Relaxed surfaces of FNMg2 (R-3m)

Miller indices refer to the conventional cell with roughly a = 3.0 Å, c = 14.7 Å. A slab's termination, or an adsorbate's site, needn't be the most stable one. Unless it was free, the lattice is the bulk crystal's, which may come from another functional.

A (0001) slab (6 F, 12 Mg and 6 N atoms), relaxed in r2SCAN:
24
Lattice="3.1562 0 0 0 5.4667 0 0 0 29.6007" pbc="T T F"
F 0 0.066 7.481
Mg 1.578 4.582 8.579
Mg 0 1.578 8.789
N 0 3.504 9.555
N 1.578 0.782 9.86
Mg 1.578 2.656 10.689
Mg 0 5.264 10.745
F 1.578 4.358 12.165
F 0 1.914 12.321
Mg 1.578 0.951 13.811
Mg 0 3.598 13.753
N 0 0 14.8
N 1.578 2.733 14.8
Mg 0 1.869 15.848
Mg 1.578 4.516 15.789
F 0 3.553 17.28
F 1.578 1.109 17.435
Mg 0 0.203 18.856
Mg 1.578 2.811 18.912
N 1.578 4.685 19.741
N 0 1.963 20.046
Mg 0 3.888 20.811
Mg 1.578 0.885 21.022
F 0 5.401 22.12

A (0001) slab (3 F, 6 Mg and 3 N atoms), relaxed in r2SCAN with the first 4 atoms held:
12
Lattice="3.1562 0 0 -1.5781 2.7333 0 0 0 28.0711" pbc="T T F"
Mg 0 1.822 12.254
N 1.578 0.911 13.271
Mg 0 0 14.288
F 0 1.822 15.817
Mg 0 0 7.12
N 0 1.822 8.115
Mg 1.578 0.911 9.183
F 0 0 10.597
Mg 1.578 0.911 17.455
N 0 0 18.4
Mg 0 1.822 19.768
F 1.578 0.911 20.668

A (10-17) slab (14 F, 28 Mg and 14 N atoms), relaxed in r2SCAN with the first 22 atoms held:
56
Lattice="6.3124 0 0 -1.5781 8.1622 0 0 0 26.2601" pbc="T T F"
Mg 1.578 2.605 11.198
Mg 4.734 2.605 11.198
N 0 1.258 11.424
N 3.156 1.258 11.424
Mg 0 8.074 11.651
Mg 3.156 8.074 11.651
F 1.578 6.407 12.277
F 4.734 6.407 12.277
Mg 0 4.741 12.904
Mg 3.156 4.741 12.904
N 1.578 3.394 13.13
N 4.734 3.394 13.13
Mg 0 2.048 13.356
Mg 3.156 2.048 13.356
F 1.578 0.381 13.983
F 4.734 0.381 13.983
Mg 1.578 6.877 14.61
Mg 4.734 6.877 14.61
N 0 5.53 14.836
N 3.156 5.53 14.836
Mg 1.578 4.183 15.062
Mg 4.734 4.183 15.062
F 4.752 7.559 7.092
Mg -0.116 6.385 7.784
Mg 3.32 6.371 7.786
N 1.612 5.103 7.878
Mg 0.075 3.802 7.953
Mg 3.148 3.764 7.956
N 4.76 4.884 8.138
F 3.314 1.905 8.284
F 0.418 2.065 8.539
Mg 0.029 0.38 9.41
Mg 3.17 0.406 9.498
N 0.025 7.236 9.687
N 3.174 7.241 9.686
Mg 1.599 5.855 9.92
Mg 4.763 5.819 10.038
F 3.06 4.412 10.738
F 0.058 4.454 10.765
F -0.058 2.334 15.495
F 3.252 2.376 15.522
Mg 1.549 0.969 16.222
Mg 4.713 0.933 16.341
N 1.56 7.71 16.574
N 4.71 7.715 16.573
Mg 3.142 6.383 16.762
Mg -0.029 6.408 16.85
F -0.418 4.724 17.721
F 2.999 4.883 17.976
N 1.552 1.904 18.122
Mg -0.075 2.986 18.308
Mg 3.164 3.024 18.304
N 4.7 1.686 18.382
Mg 0.116 0.404 18.476
Mg 2.993 0.417 18.475
F -0.017 7.392 19.168
